Relaxed structures: Pm-3m ZrRu(100) on P-1 HfZrO4(001) [baddeleyite (001)]

5 cells of ZrRu(100) on 2 of HfZrO4(001), with [02-1] along [1-10]; the film is strained by +0.9% and −0.5% in the plane and +0.0% along its normal. The learned potential PET-MAD placed the film on the substrate, for up to three pairs of terminations. DFT then relaxed up to 6 Å on each side of the interface, with the rest of the substrate held and the rest of the film rigid, and the same atoms of each slab alone.

The interface (16 Hf, 64 O, 20 Ru and 36 Zr atoms), relaxed in r2SCAN+rVV10:
136
Lattice="-5.1058 5.1936 0 -5.1307 -5.1936 0 0 0 48" pbc="T T F"
O -7.438 -1.474 7.329
O -2.32 -1.474 7.329
O -5.143 -4.119 7.672
O -5.13 1.075 7.672
Zr -8.68 -0.184 8.225
Zr -3.561 -0.184 8.225
Hf -6.309 -2.714 8.506
Hf -6.297 2.479 8.506
O -4.774 -1.516 8.988
O -4.761 3.677 8.988
O -7.875 1.356 9.395
O -2.757 1.356 9.395
O -7.499 -1.195 9.899
O -2.381 -1.195 9.899
O -5.559 -3.468 10.436
O -5.547 1.725 10.436
Hf -3.865 -2.338 10.811
Hf -3.852 2.856 10.811
Zr -6.73 0.26 11.192
Zr -1.612 0.26 11.192
O -5.064 -0.885 11.556
O -5.051 4.308 11.556
O -8.319 1.36 12.151
O -3.2 1.36 12.151
O -7.856 -1.332 12.461
O -2.737 -1.332 12.461
O -6.02 0.894 13.147
O -0.902 0.894 13.147
Zr -9.411 -0.194 13.422
Zr -4.292 -0.194 13.422
Hf -7.201 -2.783 13.85
Hf -7.189 2.41 13.85
O -5.474 -1.713 14.127
O -5.461 3.48 14.127
O -8.753 1.296 14.831
O -3.635 1.296 14.831
O -8.27 -1.251 15.047
O -3.152 -1.251 15.047
O -6.444 -3.435 15.751
O -6.431 1.758 15.751
Hf -4.716 -2.366 16.028
Hf -4.704 2.828 16.028
Zr -7.612 0.239 16.456
Zr -2.494 0.239 16.456
O -5.885 -0.85 16.731
O -5.872 4.344 16.731
O -4.086 -3.826 17.443
O -4.074 1.368 17.443
O -8.694 -1.334 17.659
O -3.575 -1.334 17.659
O -6.883 0.883 18.371
O -1.764 0.883 18.371
Zr -5.155 -0.206 18.646
Zr -5.142 4.988 18.646
Hf -2.945 -2.794 19.074
Hf -2.933 2.399 19.074
O -6.336 -1.725 19.351
O -6.324 3.469 19.351
O -4.51 -3.909 20.055
O -4.497 1.284 20.055
O -4.014 -1.262 20.271
O -4.002 3.932 20.271
O -7.294 1.747 20.974
O -2.175 1.747 20.974
Hf -5.579 -2.377 21.252
Hf -5.566 2.817 21.252
Zr -8.475 0.228 21.679
Zr -3.357 0.228 21.679
O -6.747 -0.861 21.955
O -1.629 -0.861 21.955
O -4.918 1.357 22.638
O -4.946 -3.848 22.663
O -4.444 -1.351 22.911
O -4.424 3.857 22.877
O -2.588 0.914 23.556
O -7.708 0.958 23.6
Zr -6.005 -0.199 23.872
Zr -0.899 -0.213 23.882
Hf -3.872 -2.816 24.344
Hf -3.762 2.399 24.276
O -7.252 -1.607 24.642
O -2.253 -1.545 24.77
O -5.449 -3.891 25.239
O -5.299 1.26 25.19
O -4.834 3.864 25.462
O -4.901 -1.299 25.574
O -2.981 1.719 26.191
O -8.169 1.753 26.309
Hf -6.314 2.576 26.373
Hf -6.532 -2.205 26.558
Zr -3.439 -0.147 26.708
Zr -9.496 0.221 26.887
O -1.528 -0.76 27.298
O -7.893 -0.968 27.49
O -5.578 -3.45 27.883
O -5.744 1.748 28.065
Zr -1.22 0.123 29.333
Zr -4.298 0.901 29.493
Zr -5.153 -2.159 29.608
Zr -8.353 -1.002 29.607
Zr -7.098 2.145 29.685
Ru -2.16 2.151 31.142
Ru -4.168 -4.095 31.183
Ru -3.183 -1.004 31.168
Ru -6.258 0.039 31.206
Ru -5.241 3.219 31.201
Zr -5.228 -2.008 32.844
Zr -1.135 0.094 32.782
Zr -4.195 1.118 32.81
Zr -8.296 -0.964 32.855
Zr -7.265 2.165 32.872
Ru -4.215 -4.086 34.421
Ru -3.176 -0.96 34.418
Ru -6.244 0.068 34.424
Ru -2.15 2.143 34.413
Ru -5.214 3.192 34.421
Zr -5.226 -2.004 36.09
Zr -8.295 -0.966 36.09
Zr -1.127 0.073 36.09
Zr -4.195 1.112 36.09
Zr -7.264 2.151 36.09
Ru -4.207 -4.084 37.646
Ru -3.176 -0.968 37.646
Ru -6.244 0.07 37.646
Ru -2.145 2.148 37.646
Ru -5.213 3.187 37.646
Zr -5.227 -2.012 39.382
Zr -8.295 -0.973 39.382
Zr -1.127 0.066 39.382
Zr -4.196 1.104 39.382
Zr -7.264 2.143 39.382
Ru -4.208 -4.09 40.631
Ru -3.177 -0.974 40.631
Ru -6.245 0.065 40.631
Ru -2.145 2.142 40.631
Ru -5.214 3.181 40.631

The strained slab of Pm-3m ZrRu(100) alone (20 Ru and 20 Zr atoms), relaxed in r2SCAN+rVV10:
40
Lattice="-5.1058 5.1936 0 -5.1307 -5.1936 0 0 0 25.6" pbc="T T F"
Zr -5.2 -1.916 7.321
Zr -8.267 -0.878 7.322
Zr -1.099 0.16 7.321
Zr -4.168 1.2 7.322
Zr -7.237 2.239 7.321
Ru -4.181 -3.983 8.819
Ru -7.25 -2.945 8.819
Ru -3.15 -0.867 8.818
Ru -6.218 0.172 8.819
Ru -5.188 3.287 8.818
Zr -5.199 -1.905 10.537
Zr -8.268 -0.866 10.538
Zr -1.101 0.173 10.537
Zr -4.169 1.211 10.538
Zr -7.237 2.25 10.537
Ru -4.181 -3.986 12.098
Ru -7.249 -2.948 12.098
Ru -3.15 -0.87 12.098
Ru -6.218 0.168 12.099
Ru -5.187 3.285 12.098
Zr -5.199 -1.912 13.784
Zr -8.267 -0.873 13.784
Zr -1.099 0.166 13.784
Zr -4.168 1.204 13.784
Zr -7.236 2.243 13.784
Ru -4.179 -3.992 15.34
Ru -7.248 -2.953 15.34
Ru -3.148 -0.876 15.34
Ru -6.216 0.163 15.34
Ru -5.185 3.279 15.34
Zr -5.199 -1.919 17.076
Zr -8.268 -0.88 17.076
Zr -1.099 0.158 17.076
Zr -4.168 1.197 17.076
Zr -7.236 2.236 17.076
Ru -4.18 -3.997 18.325
Ru -7.248 -2.959 18.325
Ru -3.149 -0.881 18.325
Ru -6.217 0.158 18.325
Ru -5.186 3.274 18.325

The interface (16 Hf, 64 O, 20 Ru and 36 Zr atoms), relaxed in r2SCAN+rVV10:
136
Lattice="-5.1058 5.1936 0 -5.1307 -5.1936 0 0 0 48" pbc="T T F"
O -7.01 -1.061 7.349
O -1.892 -1.061 7.349
O -4.662 -3.581 7.67
O -4.649 1.612 7.67
Hf -3.125 -2.327 8.273
Hf -3.113 2.866 8.273
Zr -5.858 0.219 8.478
Zr -0.74 0.219 8.478
O -4.362 -1.016 9.014
O -4.349 4.178 9.014
O -7.433 1.336 9.409
O -2.315 1.336 9.409
O -7.093 -1.351 9.932
O -1.974 -1.351 9.932
O -5.138 -4.221 10.449
O -5.126 0.973 10.449
Zr -8.574 -0.189 10.842
Zr -3.456 -0.189 10.842
Hf -6.318 -2.779 11.225
Hf -6.305 2.415 11.225
O -4.654 -1.647 11.589
O -4.642 3.546 11.589
O -7.881 1.329 12.176
O -2.763 1.329 12.176
O -7.433 -1.22 12.493
O -2.314 -1.22 12.493
O -5.581 -3.424 13.164
O -5.569 1.769 13.164
Hf -3.854 -2.354 13.441
Hf -3.841 2.839 13.441
Zr -6.75 0.25 13.869
Zr -1.632 0.25 13.869
O -5.022 -0.838 14.144
O -5.01 4.355 14.144
O -8.329 1.379 14.856
O -3.211 1.379 14.856
O -7.831 -1.323 15.072
O -2.713 -1.323 15.072
O -6.02 0.894 15.784
O -0.902 0.894 15.784
Zr -9.411 -0.194 16.06
Zr -4.292 -0.194 16.06
Hf -7.201 -2.783 16.488
Hf -7.189 2.41 16.488
O -5.474 -1.713 16.765
O -5.461 3.48 16.765
O -8.753 1.296 17.468
O -3.635 1.296 17.468
O -8.27 -1.251 17.684
O -3.152 -1.251 17.684
O -6.444 -3.435 18.388
O -6.431 1.758 18.388
Hf -4.716 -2.366 18.665
Hf -4.704 2.828 18.665
Zr -7.612 0.239 19.093
Zr -2.494 0.239 19.093
O -5.885 -0.85 19.368
O -5.872 4.344 19.368
O -4.086 -3.826 20.08
O -4.074 1.368 20.08
O -8.694 -1.334 20.296
O -3.575 -1.334 20.296
O -6.883 0.883 21.008
O -1.764 0.883 21.008
Zr -5.155 -0.206 21.284
Zr -5.142 4.988 21.284
Hf -2.945 -2.794 21.712
Hf -2.933 2.399 21.712
O -6.336 -1.725 21.989
O -6.324 3.469 21.989
O -4.492 -3.923 22.677
O -4.494 1.284 22.69
O -4.021 -1.263 22.936
O -3.999 3.921 22.905
O -2.127 1.647 23.574
O -7.26 1.695 23.561
Hf -5.586 -2.393 23.878
Hf -5.597 2.83 23.913
Zr -8.42 0.194 24.301
Zr -3.39 0.251 24.365
O -6.799 -0.996 24.695
O -1.808 -1.066 24.845
O -4.928 -3.874 25.251
O -4.946 1.373 25.272
O -4.427 3.936 25.472
O -4.473 -1.35 25.587
O -7.545 1.005 26.169
O -2.603 1.035 26.225
Zr -0.912 -0.053 26.536
Zr -5.998 -0.32 26.649
Hf -3.738 -2.869 26.797
Hf -3.924 2.509 26.893
O -7.478 -1.538 27.478
O -5.583 3.51 27.79
O -4.949 -4.065 27.917
O -4.944 0.983 27.879
Zr -3.56 0.245 29.421
Zr -6.277 1.89 29.417
Zr -7.366 -1.524 29.618
Zr -0.353 -0.35 29.57
Zr -4.334 -2.732 29.674
Ru -4.329 2.645 31.138
Ru -6.457 -3.594 31.206
Ru -2.31 -1.52 31.183
Ru -5.38 -0.475 31.196
Ru -8.4 0.529 31.182
Zr -7.432 -1.52 32.849
Zr -3.332 0.555 32.794
Zr -6.386 1.61 32.792
Zr -5.359 4.719 32.837
Zr -4.36 -2.567 32.872
Ru -6.418 -3.603 34.419
Ru -2.307 -1.521 34.414
Ru -5.379 -0.481 34.413
Ru -8.443 0.551 34.417
Ru -4.352 2.63 34.406
Zr -4.359 -2.562 36.087
Zr -7.427 -1.524 36.087
Zr -3.328 0.554 36.087
Zr -6.396 1.592 36.087
Zr -5.365 4.708 36.087
Ru -6.408 -3.604 37.642
Ru -2.308 -1.527 37.642
Ru -5.377 -0.488 37.642
Ru -8.445 0.551 37.642
Ru -4.346 2.628 37.642
Zr -4.359 -2.57 39.379
Zr -7.428 -1.531 39.379
Zr -3.328 0.546 39.379
Zr -6.396 1.585 39.379
Zr -5.365 4.701 39.379
Ru -6.409 -3.609 40.628
Ru -2.309 -1.532 40.628
Ru -5.378 -0.493 40.628
Ru -8.446 0.545 40.628
Ru -4.346 2.623 40.628

The interface (16 Hf, 64 O, 20 Ru and 36 Zr atoms), relaxed in r2SCAN+rVV10:
136
Lattice="-5.1058 5.1936 0 -5.1307 -5.1936 0 0 0 48" pbc="T T F"
O -7.01 -1.061 7.387
O -1.892 -1.061 7.387
O -4.662 -3.581 7.708
O -4.649 1.612 7.708
Hf -3.125 -2.327 8.311
Hf -3.113 2.866 8.311
Zr -5.858 0.219 8.516
Zr -0.74 0.219 8.516
O -4.362 -1.016 9.052
O -4.349 4.178 9.052
O -7.433 1.336 9.447
O -2.315 1.336 9.447
O -7.093 -1.351 9.97
O -1.974 -1.351 9.97
O -5.138 -4.221 10.487
O -5.126 0.973 10.487
Zr -8.574 -0.189 10.881
Zr -3.456 -0.189 10.881
Hf -6.318 -2.779 11.263
Hf -6.305 2.415 11.263
O -4.654 -1.647 11.628
O -4.642 3.546 11.628
O -7.881 1.329 12.214
O -2.763 1.329 12.214
O -7.433 -1.22 12.531
O -2.314 -1.22 12.531
O -5.581 -3.424 13.202
O -5.569 1.769 13.202
Hf -3.854 -2.354 13.479
Hf -3.841 2.839 13.479
Zr -6.75 0.25 13.907
Zr -1.632 0.25 13.907
O -5.022 -0.838 14.182
O -5.01 4.355 14.182
O -8.329 1.379 14.894
O -3.211 1.379 14.894
O -7.831 -1.323 15.11
O -2.713 -1.323 15.11
O -6.02 0.894 15.823
O -0.902 0.894 15.823
Zr -9.411 -0.194 16.098
Zr -4.292 -0.194 16.098
Hf -7.201 -2.783 16.526
Hf -7.189 2.41 16.526
O -5.474 -1.713 16.803
O -5.461 3.48 16.803
O -8.753 1.296 17.506
O -3.635 1.296 17.506
O -8.27 -1.251 17.722
O -3.152 -1.251 17.722
O -6.444 -3.435 18.426
O -6.431 1.758 18.426
Hf -4.716 -2.366 18.703
Hf -4.704 2.828 18.703
Zr -7.612 0.239 19.131
Zr -2.494 0.239 19.131
O -5.885 -0.85 19.406
O -5.872 4.344 19.406
O -4.086 -3.826 20.118
O -4.074 1.368 20.118
O -8.694 -1.334 20.334
O -3.575 -1.334 20.334
O -6.883 0.883 21.047
O -1.764 0.883 21.047
Zr -5.155 -0.206 21.322
Zr -5.142 4.988 21.322
Hf -2.945 -2.794 21.75
Hf -2.933 2.399 21.75
O -6.336 -1.725 22.027
O -6.324 3.469 22.027
O -4.475 -3.91 22.659
O -4.498 1.281 22.724
O -4.025 -1.268 23.021
O -4.005 3.935 22.968
O -7.271 1.727 23.633
O -2.178 1.696 23.638
Hf -5.587 -2.428 23.905
Hf -5.593 2.855 23.965
Zr -8.456 0.226 24.332
Zr -3.386 0.236 24.423
O -6.728 -0.953 24.713
O -1.719 -0.938 24.803
O -4.992 -3.968 25.079
O -4.948 1.381 25.306
O -4.366 3.936 25.62
O -4.353 -1.373 25.849
O -7.608 1.003 26.254
O -2.64 0.95 26.356
Zr -0.801 0.122 26.577
Zr -6.189 -0.46 26.663
Hf -4.077 2.371 26.982
Hf -3.172 -2.533 27.118
O -6.221 3.361 27.345
O -7.481 -1.794 27.425
O -4.868 -3.558 27.505
O -5.08 0.743 27.865
Ru -3.799 -0.11 29.425
Ru -5.817 3.883 29.367
Ru -4.741 -3.296 29.485
Ru -7.693 -2.157 29.456
Ru -6.511 0.9 29.501
Zr -8.78 -0.143 30.723
Zr -1.651 0.843 30.74
Zr -2.666 -2.263 30.776
Zr -5.706 -1.209 30.871
Zr -4.639 1.986 30.856
Ru -4.696 -3.275 32.531
Ru -7.755 -2.238 32.531
Ru -3.642 -0.166 32.521
Ru -6.743 0.888 32.536
Ru -5.694 4.005 32.501
Zr -8.776 -0.155 34.047
Zr -2.638 -2.238 34.064
Zr -5.705 -1.198 34.09
Zr -1.603 0.881 34.054
Zr -4.673 1.923 34.086
Ru -4.685 -3.274 35.723
Ru -7.753 -2.236 35.723
Ru -3.654 -0.158 35.723
Ru -6.722 0.881 35.723
Ru -5.691 3.997 35.723
Zr -2.631 -2.232 37.34
Zr -5.7 -1.193 37.34
Zr -8.768 -0.154 37.34
Zr -1.6 0.884 37.34
Zr -4.668 1.923 37.34
Ru -4.685 -3.277 39.033
Ru -7.753 -2.238 39.033
Ru -3.654 -0.161 39.033
Ru -6.722 0.878 39.033
Ru -5.691 3.994 39.033
Zr -2.634 -2.23 40.577
Zr -5.702 -1.191 40.577
Zr -8.771 -0.153 40.577
Zr -1.603 0.886 40.577
Zr -4.671 1.925 40.577

The strained slab of Pm-3m ZrRu(100) alone (20 Ru and 20 Zr atoms), relaxed in r2SCAN+rVV10:
40
Lattice="-5.1058 5.1936 0 -5.1307 -5.1936 0 0 0 25.6" pbc="T T F"
Ru -4.667 -3.224 7.313
Ru -7.721 -2.203 7.314
Ru -3.648 -0.121 7.312
Ru -6.709 0.907 7.311
Ru -5.671 4.031 7.305
Zr -2.617 -2.201 8.567
Zr -5.686 -1.158 8.586
Zr -8.755 -0.119 8.565
Zr -1.588 0.915 8.568
Zr -4.653 1.959 8.566
Ru -4.668 -3.237 10.321
Ru -7.736 -2.198 10.322
Ru -3.637 -0.12 10.322
Ru -6.705 0.919 10.322
Ru -5.674 4.034 10.32
Zr -2.618 -2.196 11.837
Zr -5.686 -1.157 11.843
Zr -8.755 -0.119 11.836
Zr -1.587 0.92 11.837
Zr -4.655 1.959 11.837
Ru -4.669 -3.235 13.503
Ru -7.737 -2.197 13.503
Ru -3.638 -0.119 13.503
Ru -6.706 0.919 13.503
Ru -5.675 4.036 13.503
Zr -2.615 -2.193 15.12
Zr -5.684 -1.154 15.12
Zr -8.752 -0.116 15.12
Zr -1.584 0.923 15.12
Zr -4.652 1.962 15.12
Ru -4.669 -3.238 16.812
Ru -7.737 -2.199 16.812
Ru -3.638 -0.122 16.812
Ru -6.706 0.917 16.812
Ru -5.675 4.033 16.812
Zr -2.618 -2.191 18.356
Zr -5.686 -1.153 18.356
Zr -8.755 -0.114 18.356
Zr -1.587 0.925 18.356
Zr -4.655 1.964 18.356
